Relaxed structures: CrAl12

Films of CrAl12 with (001) faces were cut to different thicknesses. Each has the bulk's composition, and bare surfaces. The in-plane lattice was held at the bulk's, and all atoms relaxed.

The (001) surface of CrAl12 (Im-3), 3.7 Å film, spin-polarized, relaxed in r2SCAN:
13
Lattice="7.4539 0 0 0 7.4539 0 0 0 15.9082" pbc="T T F"
Al 1.336 0 6.553
Al 6.118 0 6.553
Al 3.727 1.345 6.6
Al 3.727 6.109 6.6
Al 1.45 2.333 7.954
Al 6.004 2.333 7.954
Cr 3.727 3.727 7.954
Al 1.45 5.121 7.954
Al 6.004 5.121 7.954
Al 3.727 1.345 9.308
Al 3.727 6.109 9.308
Al 1.336 0 9.355
Al 6.118 0 9.355

The (001) surface of CrAl12 (Im-3), 3.7 Å film, spin-polarized, relaxed in PBEsol:
13
Lattice="7.4577 0 0 0 7.4577 0 0 0 15.9082" pbc="T T F"
Al 1.326 0 6.568
Al 6.131 0 6.568
Al 3.729 1.391 6.62
Al 3.729 6.067 6.62
Al 1.472 2.371 7.954
Al 5.986 2.371 7.954
Cr 3.729 3.729 7.954
Al 1.472 5.087 7.954
Al 5.986 5.087 7.954
Al 1.326 0 9.34
Al 6.131 0 9.34
Al 3.729 1.391 9.288
Al 3.729 6.067 9.288

The (001) surface of CrAl12 (Im-3), 7.5 Å film, spin-polarized, relaxed in r2SCAN:
26
Lattice="7.4539 0 0 0 7.4539 0 0 0 19.6371" pbc="T T F"
Al 1.316 0 6.66
Al 6.138 0 6.66
Al 3.727 1.383 6.718
Al 3.727 6.071 6.718
Al 1.441 2.385 7.879
Al 6.013 2.385 7.879
Al 1.441 5.069 7.879
Al 6.013 5.069 7.879
Cr 3.727 3.727 8.004
Al 1.391 0 9.388
Al 6.063 0 9.388
Al 3.727 1.452 9.422
Al 3.727 6.002 9.422
Al 0 2.275 10.215
Al 2.336 3.727 10.249
Al 5.118 3.727 10.249
Al 0 5.179 10.215
Cr 0 0 11.633
Al 2.286 1.342 11.758
Al 5.168 1.342 11.758
Al 2.286 6.112 11.758
Al 5.168 6.112 11.758
Al 0 2.344 12.919
Al 0 5.11 12.919
Al 2.411 3.727 12.977
Al 5.043 3.727 12.977

The (001) surface of CrAl12 (Im-3), 7.5 Å film, spin-polarized, relaxed in PBEsol:
26
Lattice="7.4577 0 0 0 7.4577 0 0 0 19.6371" pbc="T T F"
Al 1.321 0 6.694
Al 6.136 0 6.694
Al 3.729 1.465 6.698
Al 3.729 5.993 6.698
Al 1.465 2.401 7.883
Al 5.993 2.401 7.883
Al 1.465 5.057 7.883
Al 5.993 5.057 7.883
Cr 3.729 3.729 8.045
Al 1.386 0 9.418
Al 6.072 0 9.418
Al 3.729 1.463 9.412
Al 3.729 5.995 9.412
Al 0 2.266 10.225
Al 2.343 3.729 10.219
Al 5.115 3.729 10.219
Al 0 5.192 10.225
Cr 0 0 11.592
Al 2.264 1.328 11.754
Al 5.193 1.328 11.754
Al 2.264 6.13 11.754
Al 5.193 6.13 11.754
Al 0 2.264 12.939
Al 2.407 3.729 12.943
Al 5.05 3.729 12.943
Al 0 5.193 12.939

The (001) surface of CrAl12 (Im-3), 11.2 Å film, relaxed in r2SCAN:
39
Lattice="7.4539 0 0 0 7.4539 0 0 0 23.366" pbc="T T F"
Al 1.316 0 6.704
Al 6.138 0 6.704
Al 3.727 1.438 6.731
Al 3.727 6.016 6.731
Al 1.487 2.391 7.92
Al 5.967 2.391 7.92
Al 1.487 5.063 7.92
Al 5.967 5.063 7.92
Cr 3.727 3.727 8.059
Al 1.396 0 9.445
Al 6.058 0 9.445
Al 3.727 1.48 9.417
Al 3.727 5.974 9.417
Al 2.334 3.727 10.247
Al 5.12 3.727 10.247
Al 0 2.258 10.281
Al 0 5.196 10.281
Cr 0 0 11.683
Al 2.236 1.378 11.683
Al 5.218 1.378 11.683
Al 2.236 6.076 11.683
Al 5.218 6.076 11.683
Al 0 2.258 13.085
Al 2.334 3.727 13.119
Al 5.12 3.727 13.119
Al 0 5.196 13.085
Al 1.396 0 13.921
Al 6.058 0 13.921
Al 3.727 1.48 13.949
Al 3.727 5.974 13.949
Cr 3.727 3.727 15.307
Al 1.487 2.391 15.447
Al 5.967 2.391 15.447
Al 1.487 5.063 15.447
Al 5.967 5.063 15.447
Al 3.727 1.438 16.635
Al 3.727 6.016 16.635
Al 1.316 0 16.662
Al 6.138 0 16.662

The (001) surface of CrAl12 (Im-3), 11.2 Å film, relaxed in PBEsol:
39
Lattice="7.4577 0 0 0 7.4577 0 0 0 23.366" pbc="T T F"
Al 1.317 0 6.703
Al 6.141 0 6.703
Al 3.729 1.466 6.709
Al 3.729 5.991 6.709
Al 1.474 2.397 7.913
Al 5.984 2.397 7.913
Al 1.474 5.061 7.913
Al 5.984 5.061 7.913
Cr 3.729 3.729 8.06
Al 1.387 0 9.439
Al 6.071 0 9.439
Al 3.729 1.472 9.401
Al 3.729 5.986 9.401
Al 0 2.27 10.29
Al 2.344 3.729 10.251
Al 5.114 3.729 10.251
Al 0 5.188 10.29
Cr 0 0 11.683
Al 2.252 1.373 11.683
Al 5.206 1.373 11.683
Al 2.252 6.085 11.683
Al 5.206 6.085 11.683
Al 0 2.27 13.076
Al 2.344 3.729 13.115
Al 5.114 3.729 13.115
Al 0 5.188 13.076
Al 1.387 0 13.927
Al 6.071 0 13.927
Al 3.729 1.472 13.965
Al 3.729 5.986 13.965
Cr 3.729 3.729 15.306
Al 1.474 2.397 15.453
Al 5.984 2.397 15.453
Al 1.474 5.061 15.453
Al 5.984 5.061 15.453
Al 1.317 0 16.663
Al 6.141 0 16.663
Al 3.729 1.466 16.657
Al 3.729 5.991 16.657
